Relaxed structures: P4/mmm TaRu(110) on Cmc21 Si2N2O(010)

6 cells of TaRu(110) on 2 of Si2N2O(010), with [1-10] along [100]; the film is strained by +3.1% and −4.3% in the plane and +1.6% along its normal. The learned potential PET-MAD placed the film on the substrate, for up to three pairs of terminations. DFT then relaxed up to 6 Å on each side of the interface, with the rest of the substrate held and the rest of the film rigid, and the same atoms of each slab alone.

The interface (56 N, 28 O, 36 Ru, 56 Si and 36 Ta atoms), relaxed in r2SCAN+rVV10:
212
Lattice="0 8.8743 0 -9.6977 0 0 0 0 44.8" pbc="T T F"
N -6.551 2.575 6.905
N -1.703 2.575 6.905
O -9.278 4.437 6.89
O -4.429 4.437 6.89
N -6.549 6.303 6.901
N -1.7 6.303 6.901
Si -5.048 2.983 7.262
Si -0.199 2.983 7.262
Si -5.047 5.891 7.261
Si -0.198 5.891 7.261
O -7.172 0.001 7.798
O -2.323 0.001 7.798
Si -7.257 1.605 8.069
Si -2.408 1.605 8.069
Si -7.256 7.27 8.067
Si -2.407 7.27 8.067
N -8.926 2.058 8.286
N -4.077 2.058 8.286
N -8.926 6.817 8.284
N -4.077 6.817 8.284
N -6.528 1.896 9.653
N -1.68 1.896 9.653
N -6.528 6.978 9.653
N -1.679 6.978 9.653
Si -4.851 1.571 9.781
Si -0.002 1.571 9.781
Si -4.85 7.303 9.778
Si -0.001 7.303 9.778
O -9.392 0 10.023
O -4.543 0 10.023
O -7.032 4.436 10.523
O -2.184 4.436 10.523
Si -7.271 2.857 10.866
Si -2.422 2.857 10.866
Si -7.271 6.016 10.867
Si -2.422 6.016 10.867
N -8.947 2.496 11.023
N -4.098 2.496 11.023
N -8.947 6.38 11.023
N -4.098 6.38 11.023
N -6.524 2.507 12.384
N -1.675 2.507 12.384
N -6.524 6.367 12.384
N -1.675 6.367 12.384
Si -4.85 2.869 12.531
Si -0.001 2.869 12.531
Si -4.85 6.005 12.531
Si -0.001 6.005 12.531
O -9.443 4.437 12.872
O -4.594 4.437 12.872
O -7.019 0 13.276
O -2.17 0 13.276
Si -7.274 1.568 13.616
Si -2.425 1.568 13.616
Si -7.274 7.306 13.616
Si -2.425 7.306 13.616
N -8.948 1.93 13.763
N -4.1 1.93 13.763
N -8.948 6.944 13.763
N -4.1 6.944 13.763
N -6.524 1.93 15.129
N -1.675 1.93 15.129
N -6.524 6.944 15.129
N -1.675 6.944 15.129
Si -4.85 1.568 15.276
Si -0.001 1.568 15.276
Si -4.85 7.306 15.276
Si -0.001 7.306 15.276
O -9.443 0 15.616
O -4.594 0 15.616
O -7.019 4.437 16.02
O -2.17 4.437 16.02
Si -7.274 2.869 16.361
Si -2.425 2.869 16.361
Si -7.274 6.005 16.361
Si -2.425 6.005 16.361
N -8.948 2.507 16.508
N -4.1 2.507 16.508
N -8.948 6.367 16.508
N -4.1 6.367 16.508
N -6.524 2.507 17.873
N -1.675 2.507 17.873
N -6.524 6.367 17.873
N -1.675 6.367 17.873
Si -4.85 2.869 18.021
Si -0.001 2.869 18.021
Si -4.85 6.005 18.021
Si -0.001 6.005 18.021
O -9.443 4.437 18.361
O -4.594 4.437 18.361
O -7.019 0 18.765
O -2.17 0 18.765
Si -7.274 1.568 19.105
Si -2.425 1.568 19.105
Si -7.274 7.306 19.105
Si -2.425 7.306 19.105
N -8.948 1.93 19.253
N -4.1 1.93 19.253
N -8.948 6.944 19.253
N -4.1 6.944 19.253
N -6.525 1.94 20.627
N -1.678 1.933 20.616
N -6.524 6.934 20.627
N -1.677 6.941 20.616
Si -4.856 1.565 20.762
Si -0.002 1.563 20.756
Si -4.855 7.309 20.763
Si -0.002 7.312 20.756
O -9.452 0 21.099
O -4.6 0 21.098
O -2.195 4.437 21.483
O -6.992 4.438 21.625
Si -2.449 2.873 21.833
Si -2.448 6.001 21.833
Si -7.252 2.85 21.903
Si -7.253 6.025 21.902
N -8.927 2.485 21.98
N -4.119 2.504 22.002
N -8.928 6.389 21.98
N -4.119 6.369 22.002
N -1.659 2.528 23.334
N -1.659 6.346 23.335
N -6.53 2.443 23.443
Si -0.006 2.887 23.445
Si -0.007 5.987 23.445
N -6.529 6.429 23.443
Si -4.865 2.859 23.526
Si -4.864 6.012 23.527
O -2.428 -0.001 23.566
O -9.39 4.437 23.745
O -4.638 4.436 23.838
O -7.324 -0.001 24.233
Si -2.373 1.391 24.424
Si -2.373 7.482 24.425
N -3.964 2.018 24.733
N -3.964 6.853 24.734
Si -7.337 1.559 24.757
N -9.051 2.05 24.788
N -9.051 6.823 24.787
Si -7.338 7.315 24.756
Ta -0.214 2.179 26.555
Ta -3.685 2.26 26.649
Ta -3.684 6.601 26.649
Ta -0.213 6.683 26.555
Ru -1.933 8.868 26.761
Ru -1.884 4.431 26.995
Ru -8.36 4.432 27.135
Ru -5.137 4.432 27.143
Ru -8.304 8.869 27.126
Ru -5.189 8.868 27.108
Ta -6.727 2.249 27.28
Ta -6.728 6.613 27.279
Ta -0.334 4.43 28.944
Ta -3.487 8.867 28.91
Ta -0.346 8.867 28.893
Ta -3.475 4.43 28.975
Ru -8.663 2.183 29.107
Ru -1.916 2.162 29.058
Ru -8.664 6.678 29.107
Ru -1.916 6.698 29.058
Ru -4.891 2.188 29.175
Ru -4.892 6.672 29.174
Ta -6.759 4.43 29.288
Ta -6.747 8.868 29.263
Ta -6.752 2.223 31.124
Ta -6.752 6.636 31.123
Ta -3.461 2.204 31.249
Ta -0.316 2.207 31.239
Ru -1.898 4.43 31.245
Ta -3.461 6.655 31.249
Ta -0.316 6.652 31.239
Ru -1.892 8.867 31.249
Ru -8.602 4.43 31.261
Ru -4.905 4.43 31.291
Ru -8.609 8.867 31.252
Ru -4.891 8.867 31.29
Ru -8.35 2.212 33.433
Ru -5.117 2.212 33.433
Ru -1.885 2.212 33.433
Ta -6.733 4.428 33.412
Ta -3.5 4.428 33.412
Ta -0.268 4.428 33.412
Ru -8.35 6.649 33.433
Ru -5.117 6.649 33.433
Ru -1.885 6.649 33.433
Ta -6.733 8.865 33.412
Ta -3.5 8.865 33.412
Ta -0.268 8.865 33.412
Ru -8.354 4.429 35.604
Ru -5.121 4.429 35.604
Ru -1.889 4.429 35.604
Ru -8.354 8.866 35.604
Ru -5.121 8.866 35.604
Ru -1.889 8.866 35.604
Ta -6.733 2.21 35.678
Ta -3.501 2.21 35.678
Ta -0.268 2.21 35.678
Ta -6.733 6.647 35.678
Ta -3.501 6.647 35.678
Ta -0.268 6.647 35.678
Ru -8.342 2.21 37.67
Ru -5.11 2.21 37.67
Ru -1.877 2.21 37.67
Ru -8.342 6.647 37.67
Ru -5.11 6.647 37.67
Ru -1.877 6.647 37.67
Ta -6.727 4.43 37.864
Ta -3.494 4.43 37.864
Ta -0.262 4.43 37.864
Ta -6.727 8.867 37.864
Ta -3.494 8.867 37.864
Ta -0.262 8.867 37.864

The strained slab of P4/mmm TaRu(110) alone (36 Ru and 36 Ta atoms), relaxed in r2SCAN+rVV10:
72
Lattice="0 8.8743 0 -9.6977 0 0 0 0 25.6" pbc="T T F"
Ta -3.448 2.209 7.222
Ta -0.187 2.209 7.223
Ta -3.453 6.647 7.222
Ta -0.184 6.647 7.222
Ru -8.353 4.424 7.518
Ru -4.981 4.424 7.518
Ru -1.818 4.424 7.467
Ru -8.351 8.87 7.516
Ru -4.982 8.869 7.516
Ru -1.818 8.869 7.475
Ta -6.666 2.213 7.654
Ta -6.667 6.644 7.652
Ta -3.403 4.429 9.446
Ta -0.233 4.429 9.446
Ta -3.41 8.864 9.449
Ta -0.226 8.864 9.449
Ru -1.817 2.207 9.528
Ru -1.817 6.649 9.529
Ru -8.578 2.211 9.571
Ru -4.754 2.211 9.57
Ta -6.666 4.432 9.591
Ru -8.577 6.645 9.566
Ru -4.754 6.645 9.566
Ta -6.666 8.862 9.577
Ta -6.666 2.23 11.504
Ta -6.667 6.625 11.498
Ta -3.407 2.204 11.749
Ta -0.229 2.204 11.749
Ru -8.455 4.423 11.735
Ru -4.879 4.423 11.736
Ru -1.818 4.43 11.712
Ta -3.407 6.651 11.748
Ta -0.228 6.651 11.748
Ru -8.405 8.87 11.741
Ru -4.929 8.87 11.742
Ru -1.818 8.863 11.71
Ru -8.282 2.21 13.901
Ru -5.049 2.21 13.901
Ru -1.817 2.21 13.901
Ta -6.665 4.426 13.881
Ta -3.433 4.426 13.881
Ta -0.2 4.426 13.881
Ru -8.282 6.647 13.901
Ru -5.049 6.647 13.901
Ru -1.817 6.647 13.901
Ta -6.665 8.863 13.881
Ta -3.433 8.863 13.881
Ta -0.2 8.863 13.881
Ta -6.665 2.208 16.146
Ta -3.433 2.208 16.146
Ta -0.2 2.208 16.146
Ru -8.286 4.427 16.073
Ru -5.054 4.427 16.073
Ru -1.821 4.427 16.073
Ta -6.665 6.645 16.146
Ta -3.433 6.645 16.146
Ta -0.2 6.645 16.146
Ru -8.286 8.864 16.073
Ru -5.054 8.864 16.073
Ru -1.821 8.864 16.073
Ru -8.274 2.208 18.139
Ru -5.042 2.208 18.139
Ru -1.809 2.208 18.139
Ru -8.274 6.645 18.139
Ru -5.042 6.645 18.139
Ru -1.809 6.645 18.139
Ta -6.659 4.428 18.332
Ta -3.427 4.428 18.332
Ta -0.194 4.428 18.332
Ta -6.659 8.866 18.332
Ta -3.427 8.866 18.332
Ta -0.194 8.866 18.332

The interface (56 N, 28 O, 36 Ru, 56 Si and 36 Ta atoms), relaxed in r2SCAN+rVV10:
212
Lattice="0 8.8743 0 -9.6977 0 0 0 0 44.8" pbc="T T F"
O -6.757 0.002 6.757
O -1.908 0.002 6.757
N -8.96 1.727 7.3
N -4.111 1.727 7.3
N -8.959 7.149 7.301
N -4.11 7.149 7.301
Si -7.415 1.341 7.43
Si -2.566 1.341 7.43
Si -7.413 7.535 7.427
Si -2.564 7.535 7.427
N -6.498 1.956 8.674
N -1.649 1.956 8.674
N -6.497 6.92 8.672
N -1.649 6.92 8.672
Si -9.667 1.547 8.808
Si -4.818 1.547 8.808
Si -9.666 7.331 8.809
Si -4.817 7.331 8.809
O -9.58 0.002 9.368
O -4.731 0.002 9.368
O -6.981 4.438 9.561
O -2.132 4.438 9.561
Si -7.281 2.892 9.914
Si -2.432 2.892 9.914
Si -7.281 5.984 9.915
Si -2.433 5.984 9.915
N -8.947 2.534 10.042
N -4.098 2.534 10.042
N -8.948 6.344 10.042
N -4.099 6.344 10.042
N -6.524 2.513 11.412
N -1.675 2.513 11.412
N -6.523 6.363 11.411
N -1.674 6.363 11.411
Si -4.849 2.872 11.556
Si 0 2.872 11.556
Si -4.849 6.002 11.557
Si 0 6.002 11.557
O -9.451 4.437 11.913
O -4.603 4.437 11.913
O -7.019 0 12.297
O -2.17 0 12.297
Si -7.274 1.568 12.638
Si -2.425 1.568 12.638
Si -7.274 7.306 12.638
Si -2.425 7.306 12.638
N -8.948 1.93 12.785
N -4.1 1.93 12.785
N -8.948 6.944 12.785
N -4.1 6.944 12.785
N -6.524 1.93 14.15
N -1.675 1.93 14.15
N -6.524 6.944 14.15
N -1.675 6.944 14.15
Si -4.85 1.568 14.298
Si -0.001 1.568 14.298
Si -4.85 7.306 14.298
Si -0.001 7.306 14.298
O -9.443 0 14.638
O -4.594 0 14.638
O -7.019 4.437 15.042
O -2.17 4.437 15.042
Si -7.274 2.869 15.382
Si -2.425 2.869 15.382
Si -7.274 6.005 15.382
Si -2.425 6.005 15.382
N -8.948 2.507 15.53
N -4.1 2.507 15.53
N -8.948 6.367 15.53
N -4.1 6.367 15.53
N -6.524 2.507 16.895
N -1.675 2.507 16.895
N -6.524 6.367 16.895
N -1.675 6.367 16.895
Si -4.85 2.869 17.042
Si -0.001 2.869 17.042
Si -4.85 6.005 17.042
Si -0.001 6.005 17.042
O -9.443 4.437 17.383
O -4.594 4.437 17.383
O -7.019 0 17.787
O -2.17 0 17.787
Si -7.274 1.568 18.127
Si -2.425 1.568 18.127
Si -7.274 7.306 18.127
Si -2.425 7.306 18.127
N -8.948 1.93 18.274
N -4.1 1.93 18.274
N -8.948 6.944 18.274
N -4.1 6.944 18.274
N -6.524 1.93 19.64
N -1.675 1.93 19.64
N -6.524 6.944 19.64
N -1.675 6.944 19.64
Si -4.85 1.568 19.787
Si -0.001 1.568 19.787
Si -4.85 7.306 19.787
Si -0.001 7.306 19.787
O -9.447 0 20.122
O -4.596 0 20.136
O -2.145 4.437 20.53
O -7.015 4.438 20.562
Si -7.277 2.863 20.887
Si -2.415 2.875 20.873
Si -7.277 6.013 20.888
Si -2.415 6 20.874
N -8.948 2.496 21.025
N -4.097 2.527 20.989
N -4.097 6.349 20.99
N -8.947 6.38 21.027
N -6.541 2.502 22.418
N -1.663 2.525 22.402
N -1.66 6.344 22.402
N -6.538 6.377 22.418
Si -9.693 2.881 22.53
Si -4.874 2.886 22.475
Si -9.69 5.994 22.533
Si -4.871 5.99 22.478
O -9.42 4.437 22.84
O -4.645 4.437 22.821
O -2.398 8.868 22.922
O -7.271 0.002 23
Si -2.455 1.502 23.538
Si -2.447 7.362 23.546
Si -7.304 1.503 23.624
Si -7.304 7.375 23.621
N -4.072 2.039 23.691
N -4.066 6.831 23.699
N -8.945 2.027 23.815
N -8.942 6.847 23.819
N -1.745 1.383 25.107
N -1.735 7.475 25.117
O -4.317 0.003 25.248
N -6.507 1.509 25.166
Si -4.779 1.724 25.195
Si -4.775 7.155 25.2
N -6.506 7.375 25.163
Si -0.028 1.57 25.267
Si -0.014 7.295 25.285
O -9.084 0.003 25.45
Ta -2.638 8.87 26.629
Ta -6.04 0.003 26.801
Ta -5.87 4.447 26.987
Ta -2.739 4.449 26.994
Ru -7.309 2.333 27.144
Ru -1.267 2.317 27.108
Ru -7.352 6.518 27.088
Ru -1.272 6.579 27.145
Ru -4.296 2.368 27.317
Ta -9.153 4.414 27.27
Ru -4.278 6.517 27.324
Ta -9.098 0.013 27.579
Ru -4.318 0.014 29.208
Ru -1.393 0.009 29.179
Ta -9.163 2.279 29.209
Ru -1.394 4.432 29.216
Ta -9.151 6.605 29.205
Ta -5.929 6.682 29.245
Ru -7.235 0.01 29.273
Ta -5.897 2.21 29.307
Ta -2.7 2.189 29.332
Ru -7.265 4.444 29.255
Ru -4.312 4.432 29.335
Ta -2.716 6.686 29.423
Ta -9.162 0.028 31.139
Ta -9.157 4.43 31.178
Ru -4.48 6.661 31.448
Ta -5.87 0.04 31.493
Ru -7.56 2.229 31.5
Ru -4.215 2.228 31.477
Ru -1.081 2.237 31.503
Ta -5.909 4.413 31.504
Ta -2.662 4.568 31.518
Ru -7.494 6.667 31.476
Ru -0.804 6.673 31.544
Ta -2.673 8.765 31.489
Ru -7.503 0.015 33.648
Ru -4.271 0.015 33.648
Ru -1.038 0.015 33.648
Ta -9.119 2.231 33.627
Ta -5.887 2.231 33.627
Ta -2.654 2.231 33.627
Ru -7.503 4.452 33.648
Ru -4.271 4.452 33.648
Ru -1.038 4.452 33.648
Ta -9.119 6.668 33.627
Ta -5.887 6.668 33.627
Ta -2.654 6.668 33.627
Ru -7.508 2.232 35.819
Ru -4.275 2.232 35.819
Ru -1.042 2.232 35.819
Ru -7.508 6.669 35.819
Ru -4.275 6.669 35.819
Ru -1.042 6.669 35.819
Ta -9.12 0.013 35.893
Ta -5.887 0.013 35.893
Ta -2.654 0.013 35.893
Ta -9.12 4.45 35.893
Ta -5.887 4.45 35.893
Ta -2.654 4.45 35.893
Ru -7.496 0.013 37.885
Ru -4.263 0.013 37.885
Ru -1.031 0.013 37.885
Ru -7.496 4.45 37.885
Ru -4.263 4.45 37.885
Ru -1.031 4.45 37.885
Ta -9.113 2.233 38.079
Ta -5.881 2.233 38.079
Ta -2.648 2.233 38.079
Ta -9.113 6.67 38.079
Ta -5.881 6.67 38.079
Ta -2.648 6.67 38.079
